Relaxed structures from a DFT study of the reaction SiH3CH3(g) → SiH2CH3* + H* (dissociative adsorption) at two top atoms that surface each other across a trough (bare Si and bare Si) on otherwise H-covered Si(110)

They can include metastable forms and reference structures, such as a clean host or a free molecule. Learned potentials proposed many of the starting structures, and made any amorphous part.

A slab (CH28Si61), relaxed in r2SCAN+rVV10 with the first 24 atoms held:
90
Lattice="11.5311 0 0 0 10.8716 0 0 0 27.5" pbc="T T F"
H 0 0.499 6
H 3.844 0.499 6
H 7.687 0.499 6
H 1.922 3.578 6
H 5.766 3.578 6
H 9.609 3.578 6
H 0 5.934 6
H 3.844 5.934 6
H 7.687 5.934 6
H 1.922 9.014 6
H 5.766 9.014 6
H 9.609 9.014 6
Si 0 1.359 7.217
Si 3.844 1.359 7.217
Si 7.687 1.359 7.217
Si 1.922 2.718 7.217
Si 5.766 2.718 7.217
Si 9.609 2.718 7.217
Si 0 6.795 7.217
Si 3.844 6.795 7.217
Si 7.687 6.795 7.217
Si 1.922 8.154 7.217
Si 5.766 8.154 7.217
Si 9.609 8.154 7.217
Si 0.003 0 9.13
Si 1.924 4.079 9.129
Si 5.761 4.087 9.118
Si 9.612 4.077 9.131
Si 0.002 5.438 9.133
Si 3.84 5.443 9.135
Si 7.69 5.436 9.13
Si 1.92 9.509 9.134
Si 5.765 9.51 9.134
Si 9.612 9.514 9.13
Si 3.842 10.866 9.128
Si 7.687 10.867 9.127
Si 3.835 1.354 11.048
Si 7.691 1.359 11.044
Si 5.761 2.705 11.019
Si 9.617 2.71 11.047
Si 7.684 6.803 11.043
Si 9.609 8.155 11.047
Si 0.01 1.351 11.056
Si 1.923 2.724 11.051
Si 0.004 6.799 11.054
Si 3.84 6.786 11.067
Si 1.93 8.157 11.058
Si 5.755 8.155 11.056
Si 5.734 4.153 12.879
Si 7.67 10.847 12.946
Si 1.943 4.104 12.954
Si 9.615 4.084 12.954
Si 0.006 5.443 12.977
Si 7.7 5.446 12.964
Si 1.929 9.459 13.021
Si 5.758 9.473 13.009
Si 9.615 9.509 12.974
Si 0.018 10.846 12.968
Si 3.843 10.841 12.955
Si 3.824 5.523 13.054
Si 5.75 2.608 14.621
Si 3.789 1.364 14.869
Si 7.715 1.361 14.861
Si 11.528 1.351 14.868
Si 1.888 2.738 14.864
Si 9.623 2.722 14.868
Si 0.034 6.812 14.887
Si 7.671 6.821 14.868
Si 2.044 8.036 14.909
Si 5.667 8.054 14.893
Si 9.62 8.132 14.874
Si 3.869 6.551 15.175
H 5.749 3.828 15.828
H 0 0.507 16.102
H 3.907 0.54 16.111
H 7.615 0.515 16.088
H 1.873 3.576 16.1
H 9.603 3.571 16.1
H 7.726 5.909 16.058
H 11.505 5.91 16.081
H 1.961 8.959 16.089
H 5.76 8.969 16.08
H 9.605 9.017 16.082
H 3.911 3.716 17.421
Si 5.37 3.907 17.363
H 5.833 5.258 17.732
H 6 1.57 17.894
H 7.401 2.651 17.999
C 6.332 2.562 18.203
H 6.188 2.647 19.284

A slab (CH28Si61), relaxed in r2SCAN+rVV10 with the first 24 atoms held:
90
Lattice="11.5311 0 0 0 10.8716 0 0 0 27.5" pbc="T T F"
H 0 0.499 6
H 3.844 0.499 6
H 7.687 0.499 6
H 1.922 3.578 6
H 5.766 3.578 6
H 9.609 3.578 6
H 0 5.934 6
H 3.844 5.934 6
H 7.687 5.934 6
H 1.922 9.014 6
H 5.766 9.014 6
H 9.609 9.014 6
Si 0 1.359 7.217
Si 3.844 1.359 7.217
Si 7.687 1.359 7.217
Si 1.922 2.718 7.217
Si 5.766 2.718 7.217
Si 9.609 2.718 7.217
Si 0 6.795 7.217
Si 3.844 6.795 7.217
Si 7.687 6.795 7.217
Si 1.922 8.154 7.217
Si 5.766 8.154 7.217
Si 9.609 8.154 7.217
Si 0.003 0 9.131
Si 1.923 4.079 9.13
Si 5.762 4.087 9.121
Si 9.611 4.078 9.128
Si 0.001 5.437 9.132
Si 3.84 5.442 9.135
Si 7.689 5.436 9.131
Si 1.92 9.51 9.132
Si 5.765 9.51 9.134
Si 9.611 9.514 9.131
Si 3.842 10.867 9.125
Si 7.686 10.868 9.129
Si 3.835 1.357 11.042
Si 7.69 1.36 11.049
Si 5.761 2.708 11.029
Si 9.615 2.713 11.044
Si 7.685 6.802 11.045
Si 9.611 8.154 11.049
Si 0.006 1.354 11.054
Si 1.921 2.725 11.055
Si 0.005 6.796 11.053
Si 3.841 6.783 11.066
Si 1.929 8.154 11.051
Si 5.756 8.153 11.054
Si 9.618 4.085 12.95
Si 5.734 4.16 12.893
Si 3.839 10.835 12.937
Si 1.947 4.103 12.963
Si 0.008 5.443 12.979
Si 7.702 5.447 12.969
Si 1.922 9.464 13.005
Si 5.757 9.474 13.003
Si 9.614 9.506 12.977
Si 7.672 10.845 12.951
Si 0.015 10.85 12.966
Si 3.822 5.529 13.058
Si 5.752 2.591 14.619
Si 3.795 1.339 14.852
Si 0.007 1.353 14.869
Si 7.727 1.361 14.866
Si 1.907 2.73 14.872
Si 9.635 2.725 14.862
Si 0.03 6.817 14.886
Si 7.655 6.825 14.871
Si 2.032 8.055 14.896
Si 5.651 8.06 14.887
Si 9.612 8.13 14.881
Si 3.847 6.569 15.17
H 5.688 3.764 15.889
H 3.913 0.507 16.086
H 7.615 0.536 16.107
H 11.53 0.505 16.101
H 1.928 3.553 16.119
H 9.632 3.585 16.085
H 7.689 5.912 16.065
H 11.515 5.916 16.082
H 1.947 8.98 16.074
H 5.753 8.975 16.074
H 9.598 9.017 16.087
H 7.503 3.444 17.44
Si 6.028 3.514 17.412
H 5.418 2.206 17.732
H 5.725 5.881 17.993
H 4.212 4.99 18.154
C 5.287 4.939 18.323
H 5.482 4.806 19.391
